Relaxed surfaces of Cs4BaI6 (R-3c)

Miller indices refer to the conventional cell with roughly a = 14.9 Å, c = 18.6 Å. A slab's termination, or an adsorbate's site, needn't be the most stable one. Unless it was free, the lattice is the bulk crystal's, which may come from another functional.

A (12-32) slab (6 Ba, 24 Cs and 36 I atoms), relaxed in r2SCAN with the first 28 atoms held:
66
Lattice="15.1806 0 0 0.1763 18.4107 0 0 0 29.5593" pbc="T T F"
I 5.893 1.851 12.538
I 0.335 8.903 12.503
Cs 4.016 7.73 12.606
Cs 4.104 16.936 12.606
I 2.05 4.404 12.674
I 7.785 15.763 12.708
I 10.643 1.109 13.246
Cs 8.707 4.665 13.204
Cs 11.694 15.458 13.657
I 0.423 16.454 13.679
I 9.728 11.978 13.834
I 4.978 11.066 14.302
Cs 1.204 12.393 14.254
Ba 7.767 0.071 14.78
Ba 7.855 9.276 14.78
Cs 14.505 6.16 15.305
I 10.731 7.486 15.257
I 5.982 6.574 15.726
I 0.106 2.099 15.88
Cs 4.016 3.094 15.903
I 5.067 17.443 16.314
Cs 7.003 13.888 16.356
I 7.925 2.789 16.851
I 13.66 14.149 16.885
Cs 11.606 1.617 16.954
Cs 11.694 10.822 16.954
I 9.816 16.701 17.022
I 0.194 9.65 17.056
Cs 11.397 4.864 8.244
I 14.988 3.443 8.424
I 13.285 8.211 8.398
I 3.077 7.339 8.965
Cs 0.982 10.612 9.146
I 7.977 3.723 9.228
Cs 3.952 3.368 9.394
I 2.252 18.225 9.645
I 12.486 17.145 9.993
Cs 8.759 0.197 10.1
Ba 0.157 6.186 10.3
Ba 0.252 15.602 10.426
I 3.073 13.536 10.714
Cs 6.797 12.267 11.199
I 13.695 12.779 11.253
I 7.782 8.42 11.488
Cs 11.709 9.255 11.733
Cs 14.401 1.642 11.876
I 12.46 5.222 11.973
I 3.25 13.331 17.586
Cs 1.309 16.911 17.683
Cs 4.001 9.297 17.826
I 7.928 10.133 18.071
I 2.015 5.774 18.306
Cs 8.912 6.286 18.36
I 12.636 5.017 18.845
Ba 0.277 2.95 19.134
Ba 0.372 12.367 19.259
Cs 6.95 18.355 19.459
I 3.224 1.408 19.567
I 13.458 0.328 19.915
Cs 11.758 15.185 20.165
I 7.732 14.829 20.332
Cs 14.727 7.94 20.414
I 12.632 11.213 20.594
I 0.722 15.109 21.135
I 2.425 10.342 21.161
Cs 4.313 13.689 21.316
